Relaxed structures from a DFT study of interstitial Fe inside the layer in free-standing monolayer 2H-WS2

They can include metastable forms and reference structures, such as a clean host or a free molecule. Learned potentials proposed many of the starting structures, and made any amorphous part.

A slab (FeS72W36, net moment 2 μB), relaxed in HSE06:
109
Lattice="18.9535 0 0 -9.4768 16.4142 0 0 0 19" pbc="T T F"
Fe 17.373 0.911 7.461
S 0.13 1.899 8.239
S 15.665 1.898 8.241
S 7.897 15.353 8.241
S -1.579 4.594 8.35
S 4.709 15.485 8.349
S 3.198 1.835 8.382
S 6.329 1.828 8.409
S 9.467 1.827 8.41
S 12.597 1.835 8.383
S 1.609 4.587 8.382
S 4.753 4.567 8.412
S 7.898 4.563 8.422
S 11.043 4.567 8.413
S 14.186 4.588 8.383
S -3.164 7.31 8.391
S 0.006 7.31 8.391
S 3.168 7.302 8.409
S 6.321 7.294 8.422
S 9.474 7.293 8.422
S 12.627 7.302 8.41
S -4.738 10.031 8.404
S -1.579 10.035 8.401
S 1.58 10.031 8.403
S 4.737 10.02 8.41
S 7.898 10.015 8.412
S 11.059 10.02 8.41
S 6.309 12.727 8.383
S 9.487 12.727 8.382
S -6.307 12.754 8.391
S -3.155 12.764 8.401
S -0.003 12.764 8.4
S 3.149 12.754 8.39
S -7.867 15.485 8.35
S -4.722 15.499 8.39
S -1.579 15.502 8.403
S 1.564 15.499 8.39
W 15.798 0.002 9.85
W 3.165 0.003 9.931
W 12.63 0.003 9.93
W 18.95 0.003 9.85
W 17.375 2.731 9.85
W 1.61 2.753 9.932
W 14.185 2.753 9.932
W 0.006 5.475 9.931
W 15.789 5.475 9.931
W 7.898 13.644 9.932
W 4.738 13.672 9.93
W 11.057 13.672 9.931
W 6.32 -0.001 9.962
W 9.475 -0.001 9.962
W 4.748 2.738 9.963
W 7.898 2.736 9.975
W 11.047 2.738 9.964
W 3.166 5.478 9.963
W 6.32 5.472 9.98
W 9.475 5.472 9.981
W 12.629 5.478 9.964
W -4.738 8.209 9.962
W -1.579 8.208 9.953
W 1.58 8.209 9.962
W 4.739 8.207 9.975
W 7.898 8.205 9.981
W 11.056 8.207 9.976
W -6.316 10.942 9.962
W -3.158 10.943 9.961
W 0 10.943 9.961
W 3.158 10.942 9.962
W 6.316 10.934 9.964
W 9.479 10.934 9.964
W -4.737 13.678 9.953
W -1.579 13.678 9.961
W 1.579 13.678 9.952
S -0.016 1.814 11.41
S 15.811 1.814 11.41
S 7.898 15.521 11.41
S 3.155 1.816 11.502
S 6.316 1.818 11.527
S 9.479 1.818 11.528
S 12.64 1.816 11.502
S -1.579 4.521 11.453
S 1.571 4.559 11.502
S 4.735 4.557 11.53
S 7.898 4.557 11.539
S 11.061 4.557 11.531
S 14.224 4.56 11.502
S -3.154 7.283 11.507
S -0.004 7.283 11.507
S 3.154 7.296 11.527
S 6.316 7.296 11.539
S 9.479 7.296 11.539
S 12.642 7.296 11.528
S -4.736 10.032 11.521
S -1.579 10.027 11.517
S 1.578 10.032 11.521
S 4.735 10.035 11.527
S 7.898 10.036 11.531
S 11.06 10.035 11.528
S -6.326 12.777 11.507
S -3.162 12.768 11.517
S 0.004 12.768 11.517
S 3.168 12.777 11.507
S 6.314 12.774 11.502
S 9.481 12.774 11.502
S -7.93 15.522 11.453
S -4.751 15.505 11.507
S -1.579 15.5 11.521
S 1.593 15.504 11.507
S 4.772 15.521 11.453

A slab (FeS72W36, charge -1, net moment 1 μB), relaxed in HSE06:
109
Lattice="18.9535 0 0 -9.4768 16.4142 0 0 0 19" pbc="T T F"
S 0.123 2.342 7.665
S 7.51 15.137 7.664
S 15.758 1.845 7.875
S -1.583 4.748 7.947
S 4.574 15.411 7.947
S 12.59 1.815 7.998
S 14.2 4.603 7.998
Fe 17.859 0.632 8.141
S 3.205 1.81 8.077
S 6.324 1.825 8.095
S 9.454 1.82 8.069
S 4.754 4.574 8.107
S 7.891 4.566 8.098
S 11.038 4.57 8.056
S 1.643 4.671 8.061
S 3.173 7.325 8.118
S 6.315 7.297 8.122
S 9.469 7.298 8.097
S 12.628 7.317 8.069
S -3.164 7.359 8.058
S 0.017 7.364 8.076
S -4.735 10.046 8.089
S 1.571 10.036 8.112
S 4.72 10.005 8.118
S 7.893 10.01 8.106
S 11.059 10.025 8.094
S -1.581 10.054 8.097
S 3.108 12.718 8.076
S 6.253 12.656 8.06
S 9.512 12.734 8.077
S -6.301 12.756 8.103
S -3.159 12.767 8.102
S -0.021 12.756 8.097
S -7.858 15.48 8.12
S -4.721 15.493 8.103
S -1.591 15.492 8.089
S 1.522 15.475 8.058
W -1.556 2.887 9.386
W 6.199 16.318 9.386
W 14.216 2.735 9.5
W 1.605 2.794 9.548
W 7.86 13.628 9.548
W 9.465 -0.002 9.634
W 7.903 2.737 9.648
W 11.057 2.733 9.597
W -3.161 5.507 9.57
W -0.003 5.525 9.594
W 9.482 5.469 9.644
W 12.638 5.473 9.597
W -4.743 8.218 9.634
W -1.582 8.229 9.642
W 11.058 8.202 9.648
W 1.559 13.67 9.642
W 4.691 13.654 9.594
W 3.127 16.399 9.57
W 6.331 0 9.655
W 4.749 2.74 9.651
W 3.179 5.503 9.665
W 6.326 5.472 9.671
W 1.58 8.225 9.672
W 4.738 8.207 9.689
W 7.901 8.2 9.671
W -6.311 10.931 9.654
W -3.16 10.947 9.66
W -0.009 10.948 9.668
W 3.144 10.934 9.672
W 6.3 10.91 9.665
W 9.479 10.931 9.651
W -7.87 13.66 9.665
W -4.726 13.671 9.666
W -1.583 13.678 9.66
W -6.288 16.4 9.665
W -9.316 16.322 9.787
S 15.854 1.79 10.929
S -0.029 1.905 11.042
S 7.812 15.487 11.042
S 12.682 1.827 11.107
S 14.236 4.518 11.107
S -1.592 4.562 11.108
S 4.73 15.512 11.108
S 6.326 1.827 11.211
S 9.502 1.827 11.185
S 3.132 1.851 11.175
S 11.083 4.544 11.169
S 1.564 4.566 11.159
S 4.743 4.555 11.223
S 7.916 4.553 11.214
S -3.166 7.284 11.176
S -0.014 7.297 11.202
S 3.152 7.303 11.242
S 6.328 7.289 11.238
S 9.492 7.282 11.214
S 12.645 7.272 11.185
S -4.738 10.019 11.212
S -1.588 10.03 11.221
S 1.566 10.039 11.236
S 4.729 10.033 11.242
S 7.904 10.029 11.223
S 11.058 10.022 11.211
S -6.303 12.738 11.22
S -3.154 12.764 11.226
S -0.004 12.775 11.221
S 3.151 12.778 11.202
S 6.305 12.777 11.159
S 9.44 12.776 11.174
S -4.706 15.504 11.22
S -1.569 15.508 11.212
S 1.585 15.514 11.176
S -7.751 15.418 11.336

A slab (FeS72W36, charge -1, net moment 1 μB), relaxed in HSE06:
109
Lattice="18.9535 0 0 -9.4768 16.4142 0 0 0 19" pbc="T T F"
S 7.483 15.263 7.522
S 6.253 12.675 7.939
S 4.627 15.492 7.939
S 12.597 1.832 7.998
S 15.801 1.894 7.965
S -1.559 4.613 8.038
S 11.024 4.554 8.025
S 14.202 4.579 7.991
S -3.149 7.317 7.995
S 0.017 7.32 8.044
S 9.457 7.27 8.026
S 12.625 7.289 7.996
S -4.714 10.028 7.995
S -1.559 10.043 8.015
S 1.585 10.031 8.031
S 4.724 10.002 8.025
S 7.885 9.992 7.999
S 11.067 10.009 7.991
S 3.128 12.748 7.996
S 9.542 12.737 7.965
S -6.261 12.757 8.038
S -3.129 12.769 8.044
S 0.003 12.771 8.031
S 1.548 15.503 8.025
S 9.435 1.825 8.066
S 7.859 4.537 8.09
S 1.597 4.612 8.099
S 3.168 7.294 8.079
S 6.298 7.258 8.066
S -4.684 15.491 8.099
S -1.576 15.51 8.079
S 6.264 1.825 8.15
S 0.026 1.884 8.212
S 4.713 4.512 8.151
S -7.833 15.494 8.212
S 3.095 1.787 8.293
Fe 9.033 16.158 8.65
W 7.872 13.652 9.387
W 6.283 16.405 9.387
W 14.197 2.742 9.533
W 14.214 8.206 9.55
W 9.474 10.924 9.533
W 4.727 13.671 9.511
W 12.618 0.002 9.555
W 11.045 2.737 9.588
W -1.633 2.826 9.618
W -3.174 5.508 9.558
W 0.004 5.54 9.638
W 9.467 5.466 9.604
W 12.625 5.473 9.56
W -1.581 8.231 9.576
W 1.583 8.237 9.614
W 4.744 8.22 9.619
W 7.893 8.196 9.588
W 11.052 8.196 9.56
W -6.293 10.91 9.558
W -3.139 10.929 9.576
W 0.012 10.95 9.588
W 3.162 10.949 9.581
W 6.311 10.927 9.555
W -7.846 13.586 9.618
W -4.677 13.647 9.638
W -1.551 13.666 9.614
W 1.587 13.678 9.581
W 0.014 16.412 9.619
W 4.715 2.722 9.748
W 7.887 2.728 9.662
W 3.158 5.517 9.681
W 6.306 5.466 9.662
W -3.12 16.39 9.681
W 1.529 2.953 9.798
W -6.154 16.261 9.798
W 0.754 0.435 10.301
S 8.069 15.601 10.823
S 6.355 12.811 11.041
S 4.796 15.512 11.041
S 12.649 1.825 11.117
S 15.76 1.772 11.055
S 11.067 4.563 11.142
S 14.205 4.556 11.105
S -3.177 7.317 11.12
S 9.485 7.302 11.142
S 12.635 7.294 11.113
S -4.728 10.004 11.12
S -1.571 10.035 11.142
S 7.905 10.041 11.117
S 11.049 10.023 11.105
S 4.752 10.065 11.149
S 3.191 12.785 11.121
S 9.415 12.762 11.055
S 1.616 15.496 11.149
S 9.504 1.821 11.182
S 7.913 4.568 11.2
S -1.644 4.654 11.158
S 6.329 7.319 11.182
S -0.022 7.366 11.171
S 3.167 7.367 11.198
S 1.59 10.063 11.157
S -6.269 12.663 11.158
S -3.108 12.712 11.171
S 0.033 12.759 11.157
S -1.513 15.473 11.198
S 3.096 1.787 11.297
S 6.34 1.808 11.256
S 4.736 4.586 11.256
S 1.569 4.762 11.303
S -4.568 15.392 11.303
S -0.116 2.213 11.478
S -7.618 15.207 11.478

A slab (FeS72W36, charge -2), relaxed in HSE06:
109
Lattice="18.9535 0 0 -9.4768 16.4142 0 0 0 19" pbc="T T F"
S 0.073 2.256 7.684
S 7.56 15.224 7.684
S 15.806 1.817 7.908
S -1.577 4.76 7.902
S 4.566 15.401 7.902
S 3.197 1.798 8.042
S 9.464 1.816 8.027
S 12.613 1.808 7.971
S 7.898 4.56 8.045
S 11.053 4.561 8.016
S 14.217 4.587 7.971
S 1.625 4.65 8.015
S 9.477 7.295 8.045
S 12.636 7.31 8.027
S -3.162 7.359 8.019
S 0.014 7.368 8.028
S -4.734 10.047 8.047
S -1.583 10.057 8.05
S 3.103 12.718 8.028
S 6.262 12.682 8.015
S 9.518 12.747 8.042
S -0.024 12.757 8.05
S -1.591 15.49 8.047
S 1.523 15.474 8.019
S 6.325 1.819 8.05
S 4.751 4.566 8.052
S 3.169 7.321 8.057
S 6.319 7.295 8.061
S 1.568 10.038 8.056
S 4.722 10.009 8.057
S 7.898 10.017 8.052
S 11.064 10.027 8.05
S -6.298 12.758 8.07
S -3.16 12.767 8.062
S -7.849 15.475 8.116
S -4.721 15.489 8.07
Fe 17.834 0.646 8.346
W -1.545 2.952 9.393
W 6.148 16.276 9.393
W 14.236 2.724 9.483
W 1.597 2.783 9.513
W -3.146 5.516 9.541
W 7.865 13.64 9.513
W 3.127 16.381 9.541
W 4.749 2.738 9.604
W 7.907 2.735 9.6
W 11.065 2.726 9.559
W -0.009 5.538 9.555
W 3.175 5.501 9.605
W 6.327 5.47 9.612
W 9.487 5.466 9.593
W 12.648 5.469 9.559
W -4.74 8.22 9.592
W -1.579 8.237 9.597
W 1.582 8.228 9.615
W 4.739 8.207 9.624
W 7.903 8.2 9.612
W 11.062 8.2 9.6
W -6.306 10.93 9.615
W -3.158 10.947 9.618
W -0.009 10.948 9.619
W 3.142 10.93 9.615
W 6.3 10.914 9.605
W 9.48 10.933 9.604
W -7.862 13.649 9.642
W -4.72 13.668 9.634
W -1.582 13.676 9.618
W 1.554 13.663 9.597
W 4.676 13.653 9.555
W -6.275 16.399 9.642
W -3.142 16.411 9.615
W -0.012 16.409 9.592
W -9.342 16.337 9.746
S 15.866 1.783 10.917
S -0.019 1.911 11.032
S 7.813 15.475 11.032
S 9.503 1.826 11.142
S 12.684 1.818 11.076
S 3.137 1.856 11.138
S 11.086 4.543 11.124
S 14.244 4.521 11.076
S -1.58 4.612 11.113
S 1.567 4.57 11.109
S -3.163 7.298 11.137
S 12.647 7.272 11.142
S 6.303 12.772 11.109
S 9.438 12.77 11.138
S 1.575 15.505 11.137
S 4.693 15.477 11.113
S 6.329 1.83 11.164
S 4.742 4.56 11.165
S 7.916 4.555 11.16
S -0.005 7.312 11.156
S 3.156 7.302 11.18
S 6.328 7.289 11.175
S 9.49 7.282 11.16
S -4.735 10.019 11.171
S -1.584 10.034 11.177
S 1.569 10.037 11.182
S 4.731 10.03 11.18
S 7.899 10.027 11.165
S 11.057 10.018 11.164
S -6.295 12.729 11.189
S -3.148 12.76 11.188
S -0.005 12.769 11.177
S 3.142 12.763 11.156
S -4.694 15.501 11.189
S -1.567 15.505 11.171
S -7.731 15.407 11.316

A slab (FeS72W36, charge +2, net moment 2 μB), relaxed in rev-vdW-DF2:
109
Lattice="19.0394 0 0 -9.5197 16.4886 0 0 0 19" pbc="T T F"
S -1.585 4.779 7.824
S -7.758 15.472 7.825
S 4.589 15.472 7.825
S 3.199 1.835 7.925
S 6.36 1.837 7.921
S 9.51 1.837 7.92
S 12.67 1.835 7.924
S 1.603 4.598 7.925
S 4.772 4.586 7.925
S 7.935 4.584 7.92
S 11.097 4.586 7.925
S 14.266 4.598 7.924
S 3.185 7.334 7.92
S 6.353 7.325 7.92
S 9.517 7.325 7.92
S 12.684 7.335 7.92
S -3.192 7.381 7.92
S 0.022 7.381 7.92
S -4.753 10.079 7.917
S -1.585 10.088 7.919
S 1.583 10.078 7.917
S 4.761 10.063 7.92
S 7.935 10.063 7.925
S 11.109 10.063 7.92
S -6.309 12.78 7.921
S -3.161 12.818 7.919
S -0.009 12.818 7.919
S 3.138 12.779 7.92
S 6.339 12.801 7.925
S 9.531 12.801 7.925
S -4.702 15.562 7.921
S -1.585 15.566 7.917
S 1.532 15.562 7.92
S -0.004 1.828 7.976
S 15.874 1.828 7.976
S 7.935 15.578 7.977
W 6.375 0.002 9.501
W 9.494 0.002 9.501
Fe 17.455 0.915 9.497
W 4.778 2.75 9.501
W 11.091 2.75 9.5
W 1.628 2.77 9.5
W 7.935 2.756 9.501
W 14.241 2.77 9.5
W -1.585 3.167 9.499
W 3.185 5.508 9.501
W 6.355 5.499 9.501
W 9.515 5.499 9.501
W 12.684 5.508 9.5
W -3.187 5.559 9.5
W 0.017 5.559 9.5
W 4.769 8.239 9.501
W 7.935 8.236 9.501
W 11.1 8.239 9.501
W -1.585 8.27 9.5
W 1.605 8.265 9.501
W 14.265 8.265 9.501
W -3.169 10.993 9.501
W -0.001 10.993 9.501
W 3.164 10.966 9.501
W 6.342 10.976 9.501
W 9.527 10.976 9.501
W 12.705 10.966 9.501
W -7.884 13.695 9.501
W -4.735 13.726 9.501
W -1.585 13.737 9.501
W 1.565 13.726 9.501
W 4.714 13.694 9.5
W 7.935 13.693 9.5
W -9.154 16.278 9.5
W 5.984 16.278 9.499
W -6.282 16.47 9.501
W 3.112 16.47 9.5
S -0.006 1.828 11.022
S 15.874 1.828 11.021
S 7.935 15.579 11.022
S 3.199 1.835 11.076
S 6.36 1.837 11.082
S 9.51 1.837 11.081
S 12.671 1.835 11.076
S 1.603 4.598 11.076
S 4.772 4.586 11.077
S 7.935 4.584 11.081
S 11.098 4.585 11.076
S 14.267 4.598 11.076
S 3.185 7.334 11.081
S 6.352 7.325 11.082
S 9.517 7.325 11.081
S 12.684 7.334 11.081
S -3.192 7.38 11.081
S 0.021 7.38 11.081
S -4.753 10.078 11.085
S -1.585 10.087 11.083
S 1.583 10.078 11.085
S 4.761 10.063 11.081
S 7.935 10.063 11.077
S 11.109 10.063 11.081
S -6.309 12.78 11.081
S -3.161 12.817 11.083
S -0.009 12.818 11.083
S 3.139 12.78 11.081
S 6.339 12.801 11.076
S 9.53 12.802 11.076
S -4.702 15.562 11.081
S -1.585 15.566 11.085
S 1.532 15.562 11.081
S -1.585 4.778 11.175
S -7.759 15.473 11.176
S 4.59 15.473 11.175

A slab (FeS72W36, charge +1, net moment 3 μB), relaxed in rev-vdW-DF2:
109
Lattice="19.0394 0 0 -9.5197 16.4886 0 0 0 19" pbc="T T F"
S -1.588 4.789 7.832
S -7.753 15.468 7.832
S 4.577 15.468 7.832
S 3.194 1.83 7.926
S 6.356 1.836 7.922
S 9.508 1.836 7.922
S 12.67 1.83 7.926
S 1.595 4.6 7.926
S 4.766 4.584 7.927
S 7.932 4.584 7.923
S 11.098 4.584 7.927
S 14.269 4.6 7.926
S 3.181 7.335 7.922
S 6.349 7.326 7.923
S 9.515 7.326 7.923
S 12.683 7.335 7.922
S -3.192 7.388 7.92
S 0.017 7.388 7.92
S -4.755 10.08 7.918
S -1.588 10.092 7.919
S 1.579 10.08 7.918
S 4.757 10.065 7.922
S 7.932 10.068 7.928
S 11.107 10.065 7.922
S -6.304 12.779 7.92
S -3.161 12.816 7.919
S -0.015 12.816 7.919
S 3.129 12.779 7.92
S 6.333 12.806 7.926
S 9.531 12.806 7.926
S -4.7 15.558 7.92
S -1.588 15.565 7.918
S 1.524 15.558 7.92
S 0.002 1.834 7.974
S 15.862 1.834 7.974
S 7.932 15.568 7.974
W 6.373 0.001 9.502
W 9.491 0.001 9.502
Fe 17.452 0.916 9.489
W 4.774 2.747 9.501
W 11.09 2.747 9.501
W 1.625 2.77 9.499
W 7.932 2.755 9.502
W 14.239 2.77 9.499
W -1.588 3.158 9.499
W 3.179 5.509 9.501
W 6.35 5.499 9.502
W 9.514 5.499 9.502
W 12.685 5.509 9.501
W -3.183 5.573 9.501
W 0.007 5.573 9.501
W 4.765 8.241 9.502
W 7.932 8.238 9.502
W 11.099 8.241 9.502
W -1.588 8.278 9.502
W 1.6 8.268 9.502
W 14.264 8.268 9.502
W -3.171 10.994 9.502
W -0.005 10.994 9.502
W 3.159 10.968 9.502
W 6.337 10.98 9.501
W 9.527 10.98 9.501
W 12.705 10.968 9.502
W -7.872 13.695 9.501
W -4.732 13.723 9.502
W -1.588 13.736 9.502
W 1.556 13.723 9.502
W 4.696 13.695 9.501
W 7.932 13.695 9.499
W -9.166 16.283 9.499
W 5.99 16.283 9.499
W -6.277 16.457 9.501
W 3.102 16.457 9.501
S 0 1.832 11.019
S 15.864 1.832 11.019
S 7.932 15.571 11.019
S 3.193 1.83 11.075
S 6.356 1.836 11.081
S 9.508 1.836 11.081
S 12.671 1.83 11.074
S 1.594 4.598 11.075
S 4.765 4.584 11.075
S 7.932 4.584 11.08
S 11.099 4.584 11.075
S 14.269 4.598 11.074
S 3.181 7.335 11.081
S 6.349 7.326 11.08
S 9.515 7.326 11.08
S 12.683 7.335 11.081
S -3.192 7.387 11.083
S 0.017 7.387 11.083
S -4.755 10.08 11.086
S -1.588 10.091 11.085
S 1.579 10.08 11.086
S 4.757 10.065 11.081
S 7.932 10.069 11.075
S 11.107 10.065 11.081
S -6.305 12.779 11.083
S -3.161 12.817 11.085
S -0.014 12.817 11.085
S 3.13 12.779 11.083
S 6.334 12.807 11.075
S 9.53 12.807 11.075
S -4.701 15.558 11.083
S -1.588 15.565 11.086
S 1.525 15.558 11.083
S -1.588 4.787 11.168
S -7.755 15.469 11.168
S 4.58 15.469 11.168

A slab (FeS72W36, net moment 2 μB), relaxed in rev-vdW-DF2:
109
Lattice="19.0394 0 0 -9.5197 16.4886 0 0 0 19" pbc="T T F"
S -7.552 15.352 7.523
S 6.385 1.841 7.915
S 3.161 1.898 7.889
S 4.777 4.593 7.907
S 7.969 4.573 7.94
S 3.168 7.346 7.905
S 6.363 7.319 7.908
S 9.544 7.301 7.94
S -4.744 10.044 7.937
S 11.118 10.038 7.915
S -1.59 10.073 7.94
S 1.57 10.086 7.923
S 4.742 10.072 7.905
S 7.93 10.055 7.907
S -6.278 12.728 7.858
S -3.139 12.804 7.907
S 0.001 12.829 7.94
S 9.457 12.802 7.889
S -4.642 15.561 7.858
S -1.55 15.575 7.937
S 9.566 1.835 7.98
S -1.601 4.625 8.012
S 1.566 4.624 7.964
S 11.148 4.556 8.005
S -3.181 7.322 7.99
S -0.014 7.348 7.955
S 12.713 7.287 7.98
S 3.149 12.827 7.955
S 6.298 12.82 7.965
S 1.589 15.582 7.99
S 4.714 15.563 8.012
S 12.754 1.835 8.067
S 14.307 4.526 8.067
S 15.939 1.79 8.215
S -0.028 1.862 8.191
S 7.893 15.582 8.191
Fe -9.089 16.24 8.711
W -7.901 13.715 9.33
W -6.308 16.473 9.33
W -4.741 13.73 9.445
W 6.37 0.004 9.488
W 9.51 -0.001 9.549
W 7.947 2.749 9.521
W 4.778 2.751 9.471
W 3.197 5.531 9.49
W 6.361 5.495 9.492
W 9.532 5.489 9.537
W 4.766 8.241 9.478
W 7.942 8.232 9.492
W 11.113 8.232 9.521
W -4.764 8.254 9.549
W -1.588 8.271 9.541
W 1.592 8.266 9.503
W -3.174 10.996 9.509
W -0.009 10.997 9.514
W 3.157 10.977 9.503
W 6.328 10.955 9.49
W 9.526 10.975 9.471
W 12.701 10.97 9.488
W -1.59 13.739 9.509
W 1.563 13.728 9.541
W 11.121 2.74 9.596
W 1.632 2.832 9.573
W -3.172 5.536 9.612
W 12.708 5.487 9.596
W -0.004 5.564 9.573
W 4.699 13.71 9.573
W 7.883 13.66 9.573
W 3.139 16.468 9.612
W 14.312 2.729 9.684
W -1.53 2.97 9.74
W 6.183 16.328 9.74
W 18.279 0.439 10.391
S -8.08 15.658 10.778
S 3.209 1.778 11.021
S 9.584 12.821 11.021
S -6.372 12.861 10.995
S -4.804 15.577 10.995
S 6.338 1.833 11.07
S 9.497 1.828 11.132
S 4.775 4.577 11.057
S 7.926 4.582 11.092
S 1.658 4.689 11.11
S 6.35 7.326 11.062
S 9.514 7.333 11.092
S -3.18 7.398 11.144
S 0.025 7.403 11.118
S 3.196 7.352 11.066
S 12.685 7.35 11.132
S 4.751 10.045 11.066
S -4.768 10.106 11.097
S -1.593 10.106 11.102
S 1.581 10.08 11.085
S 7.944 10.065 11.057
S 11.102 10.083 11.07
S 6.288 12.708 11.11
S -3.197 12.838 11.069
S -0.029 12.815 11.102
S 3.121 12.765 11.118
S 1.523 15.543 11.144
S -1.617 15.565 11.097
S 12.675 1.815 11.208
S 11.094 4.587 11.152
S 14.285 4.604 11.208
S 15.955 1.781 11.264
S -1.581 4.791 11.257
S 4.58 15.462 11.257
S 0.119 2.277 11.477
S 7.607 15.247 11.477

A slab (FeS72W36, charge -1, net moment 1 μB), relaxed in r2SCAN+rVV10:
109
Lattice="19.0199 0 0 -9.5099 16.4717 0 0 0 19" pbc="T T F"
S 7.609 15.374 7.523
S 12.651 1.837 7.9
S 15.874 1.887 7.898
S 11.064 4.568 7.92
S 14.254 4.582 7.897
S -3.165 7.332 7.89
S 0.012 7.331 7.938
S 9.488 7.297 7.92
S 12.665 7.312 7.891
S 4.742 10.039 7.913
S 7.916 10.037 7.9
S -4.742 10.064 7.89
S -1.572 10.073 7.901
S 1.587 10.062 7.914
S 11.095 10.053 7.897
S 6.291 12.739 7.851
S -3.155 12.816 7.938
S -0.002 12.815 7.914
S 3.144 12.796 7.886
S 9.572 12.803 7.898
S 4.668 15.55 7.852
S 1.556 15.559 7.913
S 6.274 1.83 8.049
S 9.466 1.832 7.956
S 4.722 4.518 8.049
S -1.563 4.603 7.957
S 1.589 4.596 8.008
S 7.883 4.551 7.981
S 3.174 7.309 7.966
S 6.32 7.281 7.956
S -6.305 12.816 7.957
S -4.735 15.549 8.008
S -1.593 15.565 7.966
S 0.011 1.828 8.187
S 3.093 1.786 8.212
S -7.921 15.567 8.187
Fe 9.076 16.221 8.857
W 7.894 13.712 9.335
W 6.312 16.452 9.335
W 14.26 8.232 9.447
W 4.739 13.717 9.42
W 12.661 0 9.457
W 11.082 2.743 9.486
W 14.248 2.744 9.453
W -3.188 5.523 9.466
W 9.497 5.483 9.501
W 12.667 5.489 9.462
W 4.756 8.246 9.509
W 7.917 8.225 9.486
W 11.087 8.225 9.462
W -1.59 8.256 9.47
W 1.585 8.262 9.504
W -6.321 10.949 9.466
W -3.154 10.966 9.47
W 0.008 10.985 9.474
W 3.169 10.985 9.47
W 6.33 10.964 9.457
W 9.501 10.967 9.452
W -4.699 13.697 9.55
W -1.562 13.713 9.504
W 1.588 13.724 9.47
W 0.01 16.467 9.509
W 7.911 2.735 9.558
W -1.634 2.831 9.567
W 3.163 5.529 9.58
W 6.324 5.483 9.558
W 0.003 5.553 9.55
W -7.874 13.641 9.567
W -3.14 16.446 9.58
W 4.724 2.727 9.66
W 1.53 2.956 9.74
W -6.184 16.318 9.74
W 0.778 0.449 10.434
S 8.05 15.628 10.814
S 12.682 1.826 11.028
S 15.81 1.78 11
S 11.1 4.576 11.044
S 14.248 4.573 11.019
S -3.191 7.346 11.023
S 9.513 7.325 11.044
S 12.676 7.318 11.017
S -4.743 10.035 11.023
S -1.578 10.07 11.037
S 1.591 10.096 11.049
S 4.759 10.094 11.046
S 7.923 10.07 11.027
S 11.085 10.052 11.018
S 0.029 12.801 11.049
S 3.189 12.822 11.02
S 6.356 12.84 10.965
S 9.447 12.802 11
S 1.612 15.545 11.046
S 4.788 15.556 10.965
S 9.532 1.823 11.08
S 7.936 4.582 11.1
S -1.656 4.689 11.084
S 6.345 7.343 11.08
S -0.023 7.397 11.073
S 3.176 7.392 11.093
S -6.277 12.693 11.084
S -3.115 12.753 11.072
S -1.52 15.525 11.093
S 3.108 1.794 11.241
S 6.364 1.812 11.162
S 4.751 4.605 11.162
S 1.581 4.79 11.221
S -4.571 15.445 11.22
S -0.118 2.288 11.477
S -7.587 15.225 11.477

A slab (FeS72W36, charge -1, net moment 1 μB), relaxed in rev-vdW-DF2:
109
Lattice="19.0394 0 0 -9.5197 16.4886 0 0 0 19" pbc="T T F"
S 7.647 15.407 7.514
S -3.167 7.337 7.839
S 12.677 7.319 7.841
S -4.749 10.077 7.839
S -1.574 10.084 7.848
S 3.15 12.811 7.837
S 6.304 12.76 7.811
S 4.683 15.568 7.812
S 9.475 1.835 7.909
S 12.669 1.839 7.856
S 15.901 1.886 7.864
S -1.56 4.596 7.919
S 7.889 4.555 7.935
S 11.075 4.572 7.872
S 14.271 4.581 7.852
S 0.013 7.335 7.888
S 3.177 7.313 7.919
S 6.327 7.288 7.909
S 9.497 7.305 7.872
S 1.59 10.072 7.863
S 4.749 10.051 7.865
S 7.926 10.052 7.855
S 11.103 10.068 7.851
S -6.319 12.84 7.918
S -3.161 12.832 7.888
S -0.002 12.83 7.863
S 9.584 12.827 7.864
S -1.598 15.583 7.918
S 1.56 15.576 7.865
S 6.274 1.832 8.006
S 4.724 4.518 8.006
S 1.589 4.591 7.966
S -4.749 15.569 7.966
S 0.017 1.813 8.156
S 3.087 1.782 8.184
S -7.941 15.597 8.156
Fe 9.096 16.243 8.917
W 7.903 13.735 9.318
W 6.326 16.466 9.318
W 12.675 0 9.425
W 14.266 2.746 9.424
W -3.192 5.527 9.431
W 12.68 5.494 9.426
W 11.098 8.234 9.426
W 14.274 8.241 9.408
W -1.591 8.265 9.431
W -6.329 10.961 9.43
W -3.158 10.978 9.431
W 0.008 10.997 9.435
W 3.173 10.997 9.433
W 6.337 10.976 9.425
W 9.511 10.982 9.424
W 1.59 13.738 9.433
W 4.744 13.731 9.389
W 7.918 2.738 9.525
W 11.095 2.746 9.452
W -1.624 2.825 9.548
W 3.165 5.534 9.548
W 6.33 5.488 9.525
W 9.507 5.489 9.466
W 0.005 5.56 9.519
W 7.925 8.235 9.452
W 1.587 8.27 9.466
W 4.761 8.255 9.473
W -7.885 13.67 9.548
W -4.702 13.713 9.519
W -1.564 13.727 9.466
W -3.145 16.462 9.548
W 0.01 16.484 9.473
W 4.727 2.729 9.635
W 1.527 2.96 9.723
W -6.193 16.332 9.723
W 0.782 0.451 10.504
S 8.041 15.635 10.825
S 12.695 1.827 11.009
S 15.827 1.782 10.992
S 11.112 4.581 11.022
S 14.263 4.58 10.998
S 9.524 7.333 11.022
S 12.691 7.327 10.993
S -3.194 7.356 10.997
S -0.024 7.41 11.05
S -4.747 10.045 10.997
S -1.579 10.081 11.01
S 1.591 10.107 11.023
S 4.762 10.105 11.023
S 7.93 10.08 11.008
S 11.098 10.063 10.998
S -3.115 12.763 11.049
S 0.029 12.813 11.023
S 3.189 12.834 10.998
S 6.358 12.849 10.951
S 9.457 12.816 10.992
S 1.612 15.56 11.023
S 4.786 15.57 10.951
S 6.373 1.812 11.144
S 9.543 1.823 11.058
S 4.755 4.613 11.144
S 7.945 4.587 11.079
S -1.659 4.701 11.064
S 3.178 7.403 11.07
S 6.35 7.352 11.058
S -6.278 12.702 11.063
S -1.52 15.539 11.07
S 3.11 1.796 11.234
S 1.582 4.805 11.207
S -4.567 15.456 11.207
S -0.121 2.331 11.486
S -7.561 15.219 11.485
